Relaxed structures: R-3c LaAlO3(10-14) on P3221 SiO2(10-10)

2 cells of LaAlO3(10-14) on 3 of SiO2(10-10), with [1-210] along [0001]; the film is strained by +0.6% and −3.3% in the plane and +1.1% along its normal. The learned potential PET-MAD placed the film on the substrate, for up to three pairs of terminations. DFT then relaxed up to 6 Å on each side of the interface, with the rest of the substrate held and the rest of the film rigid, and the same atoms of each slab alone.

The interface (28 Al, 28 La, 174 O and 45 Si atoms), relaxed in r2SCAN+rVV10:
275
Lattice="0 5.3827 0 -14.622 0 0 0 0 53.76" pbc="T T F"
O -10.149 4.505 6.758
O -5.275 4.505 6.758
O -0.401 4.505 6.758
Si -9.779 3.753 8.009
Si -4.905 3.753 8.009
Si -0.031 3.753 8.009
O -10.487 2.419 8.551
O -5.613 2.419 8.551
O -0.739 2.419 8.551
O -13.547 4.196 9.105
O -8.673 4.196 9.105
O -3.799 4.196 9.105
O -12.494 1.178 9.695
O -7.62 1.178 9.695
O -2.746 1.178 9.695
Si -11.027 1.794 9.941
Si -6.153 1.794 9.941
Si -1.279 1.794 9.941
Si -13.462 5.38 10.217
Si -8.588 5.38 10.217
Si -3.714 5.38 10.217
O -10.067 0.599 10.447
O -5.193 0.599 10.447
O -0.319 0.599 10.447
O -11.06 2.972 11.043
O -6.186 2.972 11.043
O -1.312 2.972 11.043
O -12.926 4.76 11.6
O -8.052 4.76 11.6
O -3.178 4.76 11.6
Si -12.003 3.579 12.203
Si -7.129 3.579 12.203
Si -2.255 3.579 12.203
O -12.946 2.396 12.768
O -8.072 2.396 12.768
O -3.198 2.396 12.768
O -11.078 4.193 13.368
O -6.204 4.193 13.368
O -1.33 4.193 13.368
O -10.093 1.19 13.936
O -5.219 1.19 13.936
O -0.345 1.19 13.936
Si -13.49 1.794 14.162
Si -8.616 1.794 14.162
Si -3.742 1.794 14.162
Si -11.053 0 14.462
Si -6.179 0 14.462
Si -1.305 0 14.462
O -12.53 0.604 14.688
O -7.656 0.604 14.688
O -2.782 0.604 14.688
O -13.515 2.984 15.257
O -8.641 2.984 15.257
O -3.767 2.984 15.257
O -10.51 4.779 15.855
O -5.636 4.779 15.855
O -0.762 4.779 15.855
Si -14.449 3.588 16.423
Si -9.575 3.588 16.423
Si -4.701 3.588 16.423
O -10.51 2.398 16.991
O -5.636 2.398 16.991
O -0.762 2.398 16.991
O -13.515 4.193 17.589
O -8.641 4.193 17.589
O -3.767 4.193 17.589
O -12.53 1.19 18.157
O -7.656 1.19 18.157
O -2.782 1.19 18.157
Si -11.053 1.794 18.383
Si -6.179 1.794 18.383
Si -1.305 1.794 18.383
Si -13.49 0 18.683
Si -8.616 0 18.683
Si -3.742 0 18.683
O -10.093 0.604 18.909
O -5.219 0.604 18.909
O -0.345 0.604 18.909
O -11.078 2.984 19.478
O -6.204 2.984 19.478
O -1.33 2.984 19.478
O -12.947 4.779 20.076
O -8.073 4.779 20.076
O -3.199 4.779 20.076
Si -12.012 3.588 20.644
Si -7.138 3.588 20.644
Si -2.264 3.588 20.644
O -12.947 2.398 21.212
O -8.073 2.398 21.212
O -3.199 2.398 21.212
O -11.078 4.193 21.81
O -6.204 4.193 21.81
O -1.33 4.193 21.81
O -10.093 1.19 22.378
O -5.219 1.19 22.378
O -0.345 1.19 22.378
Si -13.49 1.794 22.604
Si -8.616 1.794 22.604
Si -3.742 1.794 22.604
Si -11.041 0.003 22.893
Si -6.184 0.016 22.868
Si -1.273 5.364 22.938
O -12.519 0.596 23.122
O -7.669 0.575 23.087
O -2.764 0.606 23.119
O -13.564 2.962 23.682
O -8.639 2.869 23.789
O -3.832 2.896 23.849
O -10.32 4.823 24.211
O -5.552 4.872 24.224
O -0.733 4.726 24.323
Si -14.423 3.526 24.935
Si -9.439 3.695 24.908
Si -4.538 3.877 24.937
O -0.665 2.397 25.689
O -3.514 4.772 25.84
O -10.429 2.891 25.872
O -13.233 4.018 25.907
O -8.285 4.208 25.901
O -11.653 0.697 26.034
O -5.515 3.175 26.022
O -6.932 0.955 26.102
Si -7.988 0.026 26.897
Si -10.72 1.683 26.863
Si -12.725 5.185 26.855
Si -6.083 2.027 26.953
Si -3.451 0.231 27.21
O -13.884 0.876 27.186
O -9.333 0.881 27.238
Si -0.569 1.988 27.332
O -2.12 1.126 27.381
O -4.726 1.273 27.513
O -0.482 3.546 27.949
O -7.011 2.289 28.25
O -11.879 4.719 28.207
O -11.284 2.027 28.345
O -7.508 4.945 28.378
O -3.709 4.721 28.558
O -0.393 1.529 29.039
Al -11.332 3.423 29.555
O -9.419 3.413 29.578
Al -7.556 3.467 29.598
La -13.074 0.705 29.842
La -9.456 0.757 29.792
Al -0.337 3.244 29.766
La -5.802 0.675 29.87
O -5.707 3.593 29.923
La -2.138 0.65 30.015
O -2.172 3.224 30.019
O -13.128 3.327 29.967
Al -3.918 3.506 29.958
O -7.593 2.044 30.986
O -4.076 1.951 31.028
O -11.141 4.759 31.007
O -0.357 4.824 31.022
O -11.215 2.037 31.067
O -7.69 4.769 31.063
O -3.896 4.692 31.322
O -0.273 2.171 31.425
La -13.069 3.387 32.439
La -9.459 3.399 32.392
O -13.059 0.573 32.462
O -5.809 0.617 32.47
Al -11.241 0.716 32.475
Al -7.627 0.688 32.481
Al -0.274 0.703 32.537
O -9.423 0.81 32.478
La -5.829 3.4 32.492
La -2.088 3.367 32.544
Al -3.977 0.699 32.556
O -2.139 0.792 32.573
O -7.524 2.026 33.833
O -11.341 2.074 33.792
O -4.06 2.122 33.772
O -7.681 4.699 33.788
O -0.354 4.651 33.768
O -11.151 4.755 33.833
O -3.919 4.817 33.947
O -0.195 1.932 33.98
La -13.086 0.686 35.197
La -9.431 0.706 35.196
La -5.775 0.686 35.197
La -2.119 0.706 35.196
O -9.431 3.248 35.186
O -2.119 3.248 35.186
Al -11.26 3.387 35.196
Al -7.605 3.386 35.197
Al -3.949 3.387 35.196
Al -0.294 3.386 35.197
O -13.09 3.525 35.204
O -5.779 3.525 35.204
O -11.342 1.99 36.491
O -4.031 1.99 36.491
O -7.701 4.786 36.492
O -0.39 4.786 36.492
O -7.517 2.091 36.599
O -0.206 2.091 36.599
O -11.16 4.676 36.601
O -3.849 4.676 36.601
O -13.079 0.557 37.884
O -5.768 0.557 37.884
Al -11.253 0.695 37.895
Al -7.598 0.695 37.895
Al -3.942 0.695 37.895
Al -0.287 0.695 37.895
O -9.428 0.833 37.902
O -2.117 0.833 37.902
La -13.079 3.397 37.894
La -9.424 3.378 37.895
La -5.768 3.397 37.894
La -2.113 3.378 37.895
O -11.35 2.095 39.19
O -4.039 2.095 39.19
O -7.68 4.681 39.19
O -0.369 4.681 39.19
O -7.497 1.985 39.299
O -0.187 1.985 39.299
O -11.166 4.782 39.297
O -3.855 4.782 39.297
La -13.072 0.686 40.593
La -9.417 0.706 40.593
La -5.761 0.686 40.593
La -2.106 0.706 40.593
O -9.417 3.248 40.582
O -2.106 3.248 40.582
Al -11.246 3.387 40.593
Al -7.591 3.386 40.593
Al -3.935 3.387 40.593
Al -0.28 3.386 40.593
O -13.076 3.525 40.601
O -5.765 3.525 40.601
O -11.312 1.944 41.831
O -4.001 1.944 41.831
O -7.669 4.828 41.833
O -0.358 4.828 41.833
O -7.525 2.124 42.035
O -0.214 2.124 42.035
O -11.171 4.648 42.034
O -3.86 4.648 42.034
O -13.07 0.609 43.286
O -5.759 0.609 43.286
Al -11.243 0.695 43.294
Al -7.588 0.694 43.294
Al -3.932 0.695 43.294
Al -0.277 0.694 43.294
O -9.415 0.779 43.3
O -2.103 0.779 43.3
La -13.067 3.4 43.267
La -9.41 3.375 43.27
La -5.756 3.4 43.267
La -2.099 3.375 43.27
O -11.29 2.163 44.428
O -3.978 2.163 44.428
O -7.625 4.607 44.429
O -0.314 4.607 44.429
O -7.544 1.973 44.844
O -0.233 1.973 44.844
O -11.206 4.8 44.844
O -3.895 4.8 44.844
Al -11.242 3.158 45.939
Al -3.931 3.158 45.939
Al -7.584 3.614 45.94
Al -0.273 3.614 45.94
La -13.059 0.687 46.04
La -9.402 0.707 46.035
La -5.748 0.687 46.04
La -2.091 0.707 46.035
O -9.406 3.348 46.094
O -2.095 3.348 46.094
O -13.062 3.424 46.104
O -5.751 3.424 46.104
O -11.249 1.671 47.029
O -3.938 1.671 47.029
O -7.597 5.098 47.029
O -0.286 5.098 47.029

The strained slab of R-3c LaAlO3(10-14) alone (28 Al, 28 La and 84 O atoms), relaxed in r2SCAN+rVV10:
140
Lattice="0 5.3827 0 -14.622 0 0 0 0 32" pbc="T T F"
O -7.606 1.689 6.856
O -0.295 1.688 6.856
O -11.264 5.091 6.856
O -3.954 5.091 6.856
La -13.107 0.691 7.836
La -9.451 0.705 7.833
La -5.796 0.691 7.836
La -2.14 0.705 7.833
O -13.106 3.424 7.803
O -9.451 3.355 7.795
O -5.795 3.423 7.803
O -2.139 3.355 7.794
Al -7.618 3.161 7.944
Al -0.307 3.161 7.944
Al -11.271 3.618 7.944
Al -3.96 3.618 7.944
O -11.307 1.971 9.027
O -3.995 1.971 9.027
O -7.657 4.808 9.027
O -0.346 4.807 9.027
O -7.579 2.172 9.457
O -0.268 2.172 9.457
O -11.227 4.607 9.457
O -3.916 4.607 9.457
O -13.098 0.611 10.579
O -5.787 0.611 10.578
Al -11.27 0.694 10.593
Al -7.613 0.702 10.593
Al -3.959 0.694 10.593
Al -0.302 0.702 10.593
O -9.442 0.784 10.592
O -2.131 0.784 10.592
La -13.101 3.399 10.607
La -9.445 3.38 10.609
La -5.79 3.399 10.607
La -2.134 3.38 10.61
O -11.344 2.132 11.844
O -4.033 2.132 11.844
O -7.678 4.646 11.844
O -0.367 4.646 11.844
O -7.53 1.944 12.058
O -0.219 1.945 12.058
O -11.196 4.833 12.059
O -3.885 4.833 12.059
La -13.09 0.689 13.302
La -9.435 0.708 13.301
La -5.779 0.689 13.302
La -2.124 0.708 13.301
O -9.435 3.25 13.291
O -2.123 3.25 13.291
Al -11.264 3.389 13.302
Al -7.609 3.388 13.302
Al -3.953 3.389 13.302
Al -0.298 3.388 13.302
O -13.094 3.527 13.309
O -5.783 3.527 13.309
O -11.346 1.992 14.596
O -4.035 1.992 14.596
O -7.705 4.788 14.597
O -0.394 4.788 14.597
O -7.522 2.093 14.704
O -0.211 2.093 14.704
O -11.164 4.678 14.706
O -3.853 4.678 14.706
O -13.083 0.559 15.989
O -5.772 0.559 15.989
Al -11.258 0.697 16
Al -7.602 0.697 16
Al -3.946 0.697 16
Al -0.291 0.697 16
O -9.432 0.835 16.008
O -2.121 0.835 16.008
La -13.083 3.399 15.999
La -9.428 3.38 16
La -5.772 3.399 15.999
La -2.117 3.38 16
O -11.354 2.097 17.295
O -4.043 2.097 17.295
O -7.684 4.683 17.295
O -0.373 4.683 17.295
O -7.502 1.987 17.404
O -0.191 1.987 17.404
O -11.17 4.784 17.402
O -3.859 4.784 17.402
La -13.076 0.689 18.699
La -9.421 0.708 18.698
La -5.765 0.689 18.699
La -2.11 0.708 18.698
O -9.421 3.25 18.688
O -2.11 3.25 18.688
Al -11.251 3.389 18.698
Al -7.595 3.388 18.698
Al -3.939 3.389 18.698
Al -0.284 3.388 18.698
O -13.08 3.527 18.706
O -5.769 3.527 18.706
O -11.316 1.946 19.936
O -4.005 1.946 19.936
O -7.673 4.83 19.938
O -0.362 4.83 19.938
O -7.529 2.126 20.14
O -0.218 2.126 20.14
O -11.175 4.65 20.139
O -3.864 4.65 20.139
O -13.074 0.611 21.391
O -5.763 0.611 21.391
Al -11.247 0.697 21.399
Al -7.592 0.696 21.399
Al -3.936 0.697 21.399
Al -0.281 0.696 21.399
O -9.419 0.781 21.405
O -2.108 0.781 21.405
La -13.071 3.402 21.372
La -9.414 3.377 21.376
La -5.76 3.402 21.372
La -2.103 3.377 21.376
O -11.294 2.165 22.533
O -3.983 2.165 22.533
O -7.629 4.609 22.534
O -0.318 4.609 22.534
O -7.549 1.975 22.949
O -0.237 1.975 22.949
O -11.21 4.802 22.949
O -3.899 4.802 22.949
Al -11.246 3.16 24.044
Al -3.935 3.16 24.044
Al -7.588 3.616 24.045
Al -0.277 3.616 24.045
La -13.063 0.689 24.145
La -9.407 0.709 24.141
La -5.752 0.689 24.145
La -2.096 0.709 24.141
O -13.066 3.426 24.209
O -9.41 3.35 24.2
O -5.755 3.426 24.209
O -2.099 3.35 24.2
O -11.253 1.673 25.134
O -3.942 1.673 25.134
O -7.601 5.1 25.134
O -0.29 5.1 25.134
